Relaxed crystal structures

TlInP2Se6 (P-1), relaxed in r2SCAN+rVV10:
{"group": "P-1", "cell": {"a": 6.47, "b": 7.586, "c": 12.168, "alpha": 100.61, "beta": 93.64, "gamma": 113.29}, "sites": [["Tl", "2i", 0.1851, 0.3243, 0.0385], ["In", "2i", 0.293, 0.069, 0.5918], ["P", "2i", 0.069, 0.6562, 0.2958], ["P", "2i", 0.1997, 0.9485, 0.2458], ["Se", "2i", 0.0544, 0.2847, 0.5383], ["Se", "2i", 0.0943, 0.9788, 0.7758], ["Se", "2i", 0.2001, 0.5555, 0.8321], ["Se", "2i", 0.3292, 0.9145, 0.0896], ["Se", "2i", 0.3586, 0.5775, 0.3152], ["Se", "2i", 0.4685, 0.1587, 0.3898]]}

TlMgPS4 (I222), relaxed in r2SCAN+rVV10:
{"group": "I222", "cell": {"a": 7.819, "b": 7.59, "c": 6.028}, "sites": [["Tl", "2a", 0, 0, 0], ["P", "2b", 0.5, 0, 0], ["Mg", "2d", 0, 0.5, 0], ["S", "8k", 0.1492, 0.345, 0.2971]]}

Li2TlPS4 (I-42m), relaxed in r2SCAN+rVV10:
{"group": "I-42m", "cell": {"a": 6.513, "c": 8.018}, "sites": [["Tl", "2a", 0, 0, 0], ["P", "2b", 0, 0, 0.5], ["Li", "4d", 0, 0.5, 0.25], ["S", "8i", 0.1837, 0.1837, 0.3552]]}

TlZnPS4 (I222), relaxed in r2SCAN+rVV10:
{"group": "I222", "cell": {"a": 7.841, "b": 7.582, "c": 5.849}, "sites": [["Tl", "2a", 0, 0, 0], ["P", "2b", 0.5, 0, 0], ["Zn", "2d", 0, 0.5, 0], ["S", "8k", 0.1478, 0.3477, 0.2857]]}

TlMgPS4 (I-4), relaxed in r2SCAN+rVV10:
{"group": "I-4", "cell": {"a": 6.564, "c": 7.911}, "sites": [["Tl", "2a", 0, 0, 0], ["P", "2b", 0, 0, 0.5], ["Mg", "2c", 0, 0.5, 0.25], ["S", "8g", 0.1778, 0.1886, 0.3546]]}

TlMgPS4 (C2/m), relaxed in r2SCAN+rVV10:
{"group": "C2/m", "cell": {"a": 11.045, "b": 7.891, "c": 8.004, "beta": 110}, "sites": [["Tl", "4h", 0, 0.222, 0.5], ["Mg", "4g", 0, 0.2474, 0], ["P", "4i", 0.2368, 0, 0.1486], ["S", "4i", 0.1136, 0, 0.8911], ["S", "4i", 0.4321, 0, 0.1733], ["S", "8j", 0.2031, 0.2133, 0.268]]}

TlMgPS4 (C2/m), relaxed in r2SCAN+rVV10:
{"group": "C2/m", "cell": {"a": 11.063, "b": 7.921, "c": 8.185, "beta": 111.45}, "sites": [["Tl", "4f", 0.25, 0.25, 0.5], ["Mg", "4g", 0, 0.2458, 0], ["P", "4i", 0.8377, 0, 0.141], ["S", "4i", 0.8314, 0, 0.8877], ["S", "4i", 0.6539, 0, 0.1593], ["S", "8j", 0.9307, 0.2138, 0.2595]]}
